Relaxed structures from a DFT study of these cases:
- a layer of atomic O on the Ir(111) surface; 5.2 O atoms/nm²
- subsurface interstitial O under the Ir(111) surface
- inward diffusion of O at the Ir(111) surface
- outward diffusion of O at the Ir(111) surface
- the transition state for diffusion of O into the Ir(111) surface

They can include metastable forms, forms that only their symmetry keeps from distorting, and reference structures, such as a clean host or a free molecule. Many lattices were held, and may come from another functional. Learned potentials proposed many of the starting structures, and made any amorphous part.

A slab (54 Ir and 3 O atoms), relaxed in rev-vdW-DF2 with the first 18 atoms held:
57
Lattice="8.1915 0 0 -4.0958 7.0941 0 0 0 24.6" pbc="T T F"
Ir 1.365 0.788 5.5
Ir 4.096 0.788 5.5
Ir 6.826 0.788 5.5
Ir 0 3.153 5.5
Ir 2.731 3.153 5.5
Ir 5.461 3.153 5.5
Ir -1.365 5.518 5.5
Ir 1.365 5.518 5.5
Ir 4.096 5.518 5.5
Ir 0 0 7.73
Ir 2.731 0 7.73
Ir 5.461 0 7.73
Ir -1.365 2.365 7.73
Ir 1.365 2.365 7.73
Ir 4.096 2.365 7.73
Ir -2.73 4.729 7.73
Ir 0 4.729 7.73
Ir 2.73 4.729 7.73
Ir -0.001 1.576 9.942
Ir 2.732 1.575 9.934
Ir 5.46 1.575 9.94
Ir -1.37 3.937 9.944
Ir 1.365 3.943 9.934
Ir 4.097 3.942 9.908
Ir -2.737 6.304 9.944
Ir 0.003 6.307 9.942
Ir 2.729 6.305 9.94
Ir 2.733 3.154 12.116
Ir -1.357 5.522 12.143
Ir 1.366 0.784 12.189
Ir 4.09 0.783 12.199
Ir 6.829 0.79 12.173
Ir -0.004 3.156 12.189
Ir 5.443 3.162 12.162
Ir 1.357 5.515 12.199
Ir 4.095 5.497 12.162
Ir 1.527 2.458 14.332
Ir 2.719 0.019 14.421
Ir 5.471 0.006 14.405
Ir 4.109 2.357 14.428
Ir 6.686 2.443 14.358
Ir 0.011 4.71 14.421
Ir 2.731 4.745 14.428
Ir 5.456 4.727 14.403
Ir 4.094 6.934 14.358
O 0.03 1.594 15.308
Ir -1.367 3.994 16.62
Ir -2.686 6.278 16.62
Ir -0.023 6.293 16.574
Ir 2.694 1.523 16.712
Ir 5.447 1.57 16.658
Ir 1.301 3.937 16.712
Ir 4.154 3.975 16.658
Ir 2.718 6.297 16.658
Ir 0.03 1.595 17.284
O 2.777 3.18 17.941
O 6.628 0.674 18.113
